Relaxed surfaces of OsSi2 (Cmce)

Miller indices refer to the conventional cell with roughly a = 10.2 Å, b = 8.1 Å, c = 8.2 Å. A slab's termination, or an adsorbate's site, needn't be the most stable one. Unless it was free, the lattice is the bulk crystal's, which may come from another functional.

A (110) slab (16 Os and 32 Si atoms), relaxed in r2SCAN:
48
Lattice="6.503 0 0 0 8.2217 0 0 0 26.1067" pbc="T T F"
Si 6.374 1.8 7.443
Si 3.192 0.485 7.482
Si 3.533 4.583 7.659
Si 0.357 6.348 7.849
Os 2.044 2.599 7.96
Os 5.907 4.052 8.165
Os 5.323 8.171 8.526
Si 4.353 2.253 8.741
Os 2.681 6.671 8.687
Si 1.179 0.363 8.932
Si 1.49 4.61 9.253
Si 4.895 5.914 9.402
Si 2.334 2.259 10.345
Si 5.744 3.639 10.513
Si 6.017 7.739 10.816
Si 2.857 5.961 10.997
Os 4.56 1.505 11.085
Os 1.889 0.007 11.254
Os 1.35 4.11 11.673
Si 0.378 1.845 11.914
Os 5.173 5.614 11.866
Si 3.711 3.635 12.112
Si 3.988 7.746 12.451
Si 0.902 6.379 12.57
Si 4.859 1.843 13.537
Si 1.773 0.476 13.656
Si 2.049 4.587 13.994
Os 0.588 2.608 14.241
Si 5.383 6.377 14.193
Os 4.41 4.111 14.433
Os 3.872 8.215 14.853
Os 1.201 6.717 15.022
Si 2.904 2.261 15.11
Si 6.247 0.482 15.291
Si 0.016 4.582 15.594
Si 3.427 5.963 15.762
Si 0.866 2.308 16.705
Si 4.27 3.612 16.854
Si 4.581 7.859 17.175
Os 3.08 1.551 17.419
Si 1.408 5.969 17.365
Os 0.437 0.051 17.581
Os 6.356 4.17 17.942
Os 3.716 5.622 18.146
Si 5.404 1.873 18.258
Si 2.227 3.638 18.447
Si 2.569 7.737 18.625
Si 5.89 6.422 18.663

A (101) slab (32 Os and 64 Si atoms), relaxed in r2SCAN:
96
Lattice="8.1075 0 0 0 13.0776 0 0 0 26.2692" pbc="T T F"
Si 1.8 6.493 7.438
Si 6.307 13.032 7.438
Si 7.598 3.37 7.523
Si 0.51 9.908 7.523
Si 3.607 3.713 7.696
Si 4.5 10.252 7.696
Si 1.806 0.52 7.988
Os 5.548 2.173 7.997
Si 6.301 7.059 7.988
Os 2.559 8.712 7.997
Os 4.041 6.092 8.204
Os 4.067 12.63 8.204
Os 8.086 5.494 8.585
Os 0.022 12.033 8.585
Si 5.822 4.552 8.722
Si 2.285 11.091 8.722
Os 1.515 2.853 8.779
Os 6.593 9.392 8.779
Si 7.731 1.357 8.974
Si 0.377 7.895 8.974
Si 3.586 1.678 9.302
Si 4.522 8.217 9.302
Si 2.226 5.077 9.501
Si 5.881 11.616 9.501
Si 5.841 2.506 10.382
Si 2.267 9.045 10.382
Si 4.472 5.975 10.562
Si 3.636 12.514 10.562
Si 0.399 6.217 10.872
Si 7.709 12.756 10.872
Si 2.224 3.069 11.114
Os 6.552 4.749 11.121
Si 5.884 9.608 11.114
Os 1.556 11.288 11.121
Os 8.082 2.091 11.32
Os 0.025 8.629 11.32
Os 4.036 1.557 11.753
Os 4.072 8.096 11.753
Os 2.508 5.429 11.95
Os 5.599 11.967 11.95
Si 1.796 0.562 11.962
Si 6.312 7.1 11.962
Si 4.457 3.96 12.186
Si 3.651 10.499 12.186
Si 0.403 4.217 12.508
Si 7.705 10.755 12.508
Si 6.286 1.152 12.678
Si 1.822 7.69 12.678
Si 6.286 5.076 13.591
Si 1.822 11.615 13.591
Si 0.403 2.011 13.761
Si 7.705 8.55 13.761
Si 4.457 2.268 14.083
Si 3.651 8.807 14.083
Os 2.508 0.799 14.319
Si 1.796 5.667 14.308
Os 5.599 7.338 14.319
Si 6.312 12.205 14.308
Os 4.036 4.671 14.516
Os 4.072 11.21 14.516
Os 8.082 4.137 14.95
Os 0.025 10.676 14.95
Os 6.552 1.479 15.148
Os 1.556 8.018 15.148
Si 2.224 3.159 15.156
Si 5.884 9.698 15.156
Si 0.399 0.011 15.397
Si 7.709 6.55 15.397
Si 4.472 0.253 15.707
Si 3.636 6.792 15.707
Si 5.841 3.722 15.887
Si 2.267 10.261 15.887
Si 2.226 1.151 16.768
Si 5.881 7.69 16.768
Si 3.586 4.55 16.967
Si 4.522 11.089 16.967
Si 7.731 4.871 17.295
Si 0.377 11.41 17.295
Si 5.822 1.676 17.547
Os 1.515 3.375 17.49
Si 2.285 8.215 17.547
Os 6.593 9.913 17.49
Os 8.086 0.734 17.684
Os 0.022 7.272 17.684
Os 4.041 0.136 18.065
Os 4.067 6.675 18.065
Os 5.548 4.055 18.272
Si 1.806 5.708 18.281
Os 2.559 10.594 18.272
Si 6.301 12.247 18.281
Si 3.607 2.515 18.573
Si 4.5 9.054 18.573
Si 7.598 2.858 18.746
Si 0.51 9.397 18.746
Si 6.307 6.274 18.831
Si 1.8 12.812 18.831

A (211) slab (48 Os and 96 Si atoms), relaxed in r2SCAN:
144
Lattice="11.5468 0 0 -0.1614 15.386 0 0 0 24.8979" pbc="T T F"
Os 0.044 1.671 7.317
Si 1.333 3.81 7.371
Si 10.418 3.762 7.39
Si 1.252 7.655 7.509
Si 6.587 11.699 7.542
Os 5.637 13.942 7.543
Os -0.121 14.01 7.545
Si 1.945 0.173 7.565
Si 9.748 0.194 7.645
Si 4.321 7.646 7.565
Si 10.499 11.764 7.583
Si 3.728 4.178 7.791
Si 6.651 8.027 7.799
Si 10.411 8.039 7.752
Os 0.522 9.94 7.783
Os 5.01 9.905 7.824
Si 4.347 0.56 7.89
Si 7.524 4.231 7.862
Si 1.5 12.227 7.899
Si 6.968 0.607 7.986
Os 5.629 5.718 7.999
Os -0.056 5.802 8.008
Si 3.974 12.17 7.979
Os 5.666 2.691 8.187
Os 8.536 11.528 9.087
Si 9.77 13.661 9.242
Si 1.27 2.074 9.322
Si 10.214 2.052 9.278
Os 2.774 8.421 9.277
Os 8.536 8.413 9.289
Si 7.215 13.627 9.264
Si 7.589 6.171 9.386
Si 3.753 6.128 9.457
Si 6.665 10.014 9.494
Si 10.425 9.984 9.473
Os 9.287 4.318 9.551
Si 3.799 2.482 9.72
Si 7.568 2.48 9.668
Os 2.076 4.355 9.691
Si 0.805 14.09 9.707
Si 4.604 14.1 9.673
Si 10.15 6.604 9.835
Os 2.852 0.242 9.924
Os 8.617 0.274 9.864
Si 1.169 6.635 9.887
Si 1.456 10.484 9.867
Si 4.019 10.471 9.922
Os 2.711 12.599 10.133
Os 5.696 5.951 10.981
Si 4.359 8.083 11.135
Os 5.702 2.88 11.242
Os 11.451 2.883 11.235
Si 6.915 8.104 11.156
Si 7.202 11.894 11.196
Si 9.786 11.936 11.205
Si 0.936 0.621 11.389
Si 4.771 0.61 11.378
Si 3.795 4.435 11.424
Si 7.611 4.427 11.389
Si 1.753 8.563 11.545
Os 6.318 14.179 11.505
Os 10.612 14.221 11.53
Si 9.473 8.573 11.559
Si 0.778 12.379 11.637
Si 4.603 12.377 11.628
Os 11.386 10.117 11.735
Si 7.315 1.079 11.792
Si 9.857 1.112 11.807
Si 10.136 4.907 11.782
Os 5.613 10.111 11.762
Si 1.159 4.924 11.86
Os 11.386 7.053 11.958
Os 2.846 0.416 12.94
Si 1.526 2.544 13.038
Si 4.096 2.562 13.116
Si 4.375 6.357 13.09
Si 6.917 6.39 13.106
Os 8.458 12.743 13.136
Os 2.684 12.738 13.163
Si 1.746 10.476 13.261
Si 9.468 10.478 13.27
Si 4.597 14.282 13.339
Os 3.458 8.634 13.368
Os 7.752 8.676 13.393
Si 0.771 14.292 13.353
Si 6.621 3.042 13.509
Si 10.437 3.034 13.474
Si 1.749 6.847 13.509
Si 9.461 6.859 13.52
Os 2.781 4.586 13.663
Os 8.529 4.588 13.656
Si 4.284 10.919 13.693
Si 6.868 10.961 13.702
Si 7.156 14.751 13.741
Si 9.711 14.772 13.763
Os 8.536 1.517 13.917
Os 11.36 10.255 14.764
Si 1.516 0.834 15.011
Os 5.615 7.195 15.034
Os 11.379 7.227 14.973
Si 1.068 12.371 15.031
Si 10.051 12.384 14.976
Si 4.082 0.865 15.063
Os 0.609 3.113 15.207
Si 6.664 4.989 15.23
Si 10.433 4.986 15.178
Si 1.718 8.764 15.191
Si 9.466 8.755 15.225
Os 4.945 3.151 15.347
Si 10.478 1.341 15.441
Si 7.405 12.841 15.404
Si 3.646 12.871 15.425
Si 6.643 1.297 15.512
Si 1.415 5.395 15.576
Si 4.018 5.417 15.62
Si 6.855 9.228 15.634
Os 5.534 14.442 15.609
Os 11.296 14.434 15.621
Si 4.3 9.194 15.656
Os 5.534 11.327 15.811
Os 8.566 4.778 16.711
Os 2.741 1.667 16.89
Os 8.603 1.751 16.899
Si 7.264 6.862 16.912
Si 10.096 10.685 16.918
Si 6.708 3.237 17.036
Si 9.885 6.908 17.008
Si 1.023 10.628 16.999
Si 10.504 3.291 17.107
Os 2.002 12.915 17.115
Os 9.06 12.95 17.074
Si 3.66 14.815 17.146
Si 7.419 14.828 17.099
Si 0.74 7.295 17.333
Si 4.484 7.275 17.253
Si 3.571 11.091 17.315
Si 9.75 15.209 17.333
Os 2.644 8.844 17.353
Os 8.434 8.913 17.355
Si 7.484 11.156 17.356
Si 1.271 15.2 17.389
Si 1.352 3.659 17.527
Si 3.814 3.706 17.507
Os 2.641 5.798 17.581
